Relaxed crystal structures

BaFeO3 (Cm), relaxed in r2SCAN+U:
{"group": "Cm", "cell": {"a": 9.981, "b": 5.691, "c": 7.869, "beta": 115.8}, "sites": [["Ba", "2a", 0.5, 0, 0.5], ["Ba", "2a", 0.7116, 0, 0.1459], ["Ba", "2a", 0.2756, 0, 0.8505], ["Fe", "2a", -0.0125, 0, -0.0029], ["Fe", "2a", 0.1201, 0, 0.362], ["Fe", "2a", 0.8781, 0, 0.6327], ["O", "2a", 0.0055, 0, 0.5017], ["O", "4b", 0.2522, 0.259, 0.4943], ["O", "2a", 0.7862, 0, 0.8415], ["O", "4b", 0.0041, 0.2194, 0.8251], ["O", "2a", 0.1922, 0, 0.1503], ["O", "4b", 0.9741, 0.2251, 0.1563]]}

BaFeO3 (P63/mmc), relaxed in r2SCAN+U:
{"group": "P6_3/mmc", "cell": {"a": 5.684, "c": 9.342}, "sites": [["Ba", "2a", 0, 0, 0], ["Ba", "2c", "1/3", "2/3", 0.25], ["Fe", "4f", "1/3", "2/3", 0.6122], ["O", "6g", 0.5, 0, 0], ["O", "6h", 0.816, 0.632, 0.25]]}

NaBaFe2O6 (R-3m), relaxed in r2SCAN+U:
{"group": "R-3m", "cell": {"a": 5.574, "c": 27.4}, "sites": [["Na", "6c", 0, 0, 0.1318], ["Ba", "6c", 0, 0, 0.2844], ["Fe", "3a", 0, 0, 0], ["Fe", "3b", 0, 0, 0.5], ["Fe", "6c", 0, 0, 0.409], ["O", "18h", 0.146, 0.854, 0.4571], ["O", "18h", 0.8385, 0.1615, 0.374]]}

Na5Fe3O8 (P-1), relaxed in r2SCAN+U:
{"group": "P-1", "cell": {"a": 5.595, "b": 6.083, "c": 6.088, "alpha": 60.63, "beta": 88.77, "gamma": 72.36}, "sites": [["Na", "1a", 0, 0, 0], ["Na", "2i", 0.4877, 0.5106, 0.2463], ["Na", "2i", 0.4992, 0.0037, 0.2484], ["Fe", "1b", 0, 0, 0.5], ["Fe", "1c", 0, 0.5, 0], ["Fe", "1g", 0, 0.5, 0.5], ["O", "2i", 0.1902, 0.7477, 0.8477], ["O", "2i", 0.1982, 0.7678, 0.3997], ["O", "2i", 0.2017, 0.2967, 0.8688], ["O", "2i", 0.2168, 0.2667, 0.3771]]}
